Relaxed structures: Ima2 Ba2In2O5(100) on I4/mmm Ba2SnO4(001)

1 cell of Ba2In2O5(100) on 2 of Ba2SnO4(001), with [010] along [1-10]; the film is strained by −1.7% and −4.1% in the plane and +3.3% along its normal. The learned potential PET-MAD placed the film on the substrate, for up to three pairs of terminations. DFT then relaxed up to 6 Å on each side of the interface, with the rest of the substrate held and the rest of the film rigid, and the same atoms of each slab alone.

The interface (24 Ba, 12 In, 54 O and 6 Sn atoms), relaxed in r2SCAN+rVV10:
96
Lattice="4.1438 4.1438 0 -4.1438 4.1438 0 0 0 60.48" pbc="T T F"
O -0.004 0.003 7.097
O -0.004 4.147 7.097
Ba -2.071 2.072 7.195
Ba 2.072 2.072 7.195
O -0.002 2.074 9.139
O -2.075 4.144 9.139
Sn -0.004 4.145 9.136
O 2.069 4.144 9.139
Sn 4.14 4.145 9.136
O -0.002 6.217 9.139
Ba 2.067 2.071 11.081
Ba 2.067 6.215 11.081
O -0.001 0.005 11.205
O -0.001 4.149 11.205
O -2.072 2.072 13.702
O 2.072 2.072 13.702
Ba 0 0 13.826
Ba 0 4.144 13.826
Sn -2.072 2.072 15.772
O 0 2.072 15.772
Sn 2.072 2.072 15.772
O -2.072 4.144 15.772
O 2.072 4.144 15.772
O 0 6.216 15.772
Ba 0 0 17.719
Ba 0 4.144 17.719
O -2.072 2.072 17.843
O 2.072 2.072 17.843
O 0.058 0.061 20.314
O -0.02 4.101 20.384
Ba -2.044 2.086 20.469
Ba -2.068 6.213 20.491
O 0.054 6.253 22.336
Sn -4.129 4.144 22.382
Sn 0.02 4.155 22.438
O 2.122 4.181 22.363
O -0.006 2.045 22.499
O -2.087 4.123 22.484
O 0.098 4.259 24.408
Ba 2.069 6.197 24.364
Ba -2.046 6.231 24.458
O -0.084 8.153 24.628
O 1.411 1.647 26.717
In -3.996 4.291 26.729
O -0.335 7.861 28.533
O -0.101 4.145 29.078
Ba -2.229 6.038 29.321
Ba 1.793 5.95 29.448
O -0.192 1.838 31.183
O -2.31 3.888 31.217
In -0.214 3.938 31.176
O 1.887 3.952 31.387
O -0.193 6.036 31.43
In 3.943 3.95 31.511
Ba -2.29 5.978 33.221
Ba 1.92 6.048 33.219
O -0.448 3.849 33.696
O 4.033 4.203 33.695
O 1.878 2.854 35.643
In 0.16 4.055 35.642
O 0.903 6.015 35.641
In -0.302 7.731 35.641
O -0.452 3.851 37.586
O 4.034 4.205 37.586
Ba -2.292 5.978 38.065
Ba 1.923 6.046 38.064
O 1.873 3.927 39.846
O -0.169 6.028 39.842
In -0.2 3.957 39.954
In 3.945 3.956 39.953
O -0.17 1.885 40.063
O -2.27 3.927 40.06
Ba -2.224 6.048 41.841
Ba 1.853 5.978 41.843
O 3.696 3.849 42.318
O -0.111 4.203 42.317
O 0.903 1.871 44.263
O -2.265 2.854 44.265
In -0.302 3.587 44.263
In -3.984 4.055 44.264
O 3.691 3.851 46.208
O -0.109 4.205 46.208
Ba -2.221 6.046 46.686
Ba 1.852 5.978 46.687
O -2.282 3.946 48.432
O -0.202 1.871 48.459
In 3.949 3.956 48.466
O 1.904 3.945 48.697
In -0.192 3.96 48.708
O -0.15 6.056 48.673
Ba 1.94 6.082 50.445
Ba -2.276 5.983 50.636
O -0.389 3.837 50.79
O -0.023 8.25 51.061
In 3.661 3.666 52.951
O 2.302 2.383 53.35

The strained slab of Ima2 Ba2In2O5(100) alone (12 Ba, 12 In and 30 O atoms), relaxed in r2SCAN+rVV10:
54
Lattice="4.1438 4.1438 0 -4.1438 4.1438 0 0 0 40.32" pbc="T T F"
O 1.525 1.564 6.494
In -3.826 4.454 7.17
O -0.328 7.926 8.862
O -0.069 4.162 9.302
Ba 1.834 5.967 9.64
Ba -2.139 6.092 9.556
O -0.132 1.866 11.385
O -2.264 3.917 11.423
In -0.17 3.961 11.392
O 1.933 3.976 11.591
O -0.165 6.066 11.623
In -0.152 8.126 11.703
Ba -2.246 6.005 13.422
Ba 1.964 6.075 13.421
O -0.067 0.087 13.896
O -0.404 3.877 13.897
O 1.923 2.881 15.844
In 0.204 4.083 15.843
O 0.947 6.042 15.842
In -0.258 7.758 15.843
O -0.065 0.089 17.787
O -0.408 3.878 17.788
Ba -2.247 6.005 18.266
Ba 1.967 6.074 18.265
O 1.917 3.954 20.048
O -0.124 6.055 20.043
In -0.155 3.984 20.155
In -0.155 8.127 20.155
O -0.126 1.912 20.265
O -2.226 3.955 20.261
Ba 1.898 6.005 22.044
Ba -2.179 6.075 22.043
O 3.74 3.877 22.52
O -0.067 4.231 22.518
O 0.947 1.898 24.465
O -2.221 2.881 24.467
In -0.258 3.614 24.465
In -3.94 4.083 24.465
O 3.736 3.878 26.41
O -0.065 4.232 26.409
Ba 1.897 6.005 26.889
Ba -2.177 6.074 26.888
O -2.238 3.974 28.634
O -0.158 1.898 28.661
In -0.151 8.127 28.668
In -0.148 3.988 28.91
O 1.948 3.972 28.899
O -0.106 6.083 28.875
Ba 1.984 6.109 30.646
Ba -2.232 6.011 30.838
O -0.345 3.864 30.992
O -4.122 4.133 31.262
In -0.438 7.837 33.152
O 2.347 2.41 33.551
